Relaxed crystal structures

YCo3B2 (P6/mmm), relaxed in PBEsol:
{"group": "P6/mmm", "cell": {"a": 4.952, "c": 2.973}, "sites": [["Y", "1a", 0, 0, 0], ["Co", "3g", 0.5, 0, 0.5], ["B", "2c", "1/3", "2/3", 0]]}

ScRh3B2 (P6/mmm), relaxed in r2SCAN:
{"group": "P6/mmm", "cell": {"a": 5.467, "c": 2.908}, "sites": [["Sc", "1a", 0, 0, 0], ["Rh", "3g", 0.5, 0, 0.5], ["B", "2c", "1/3", "2/3", 0]]}
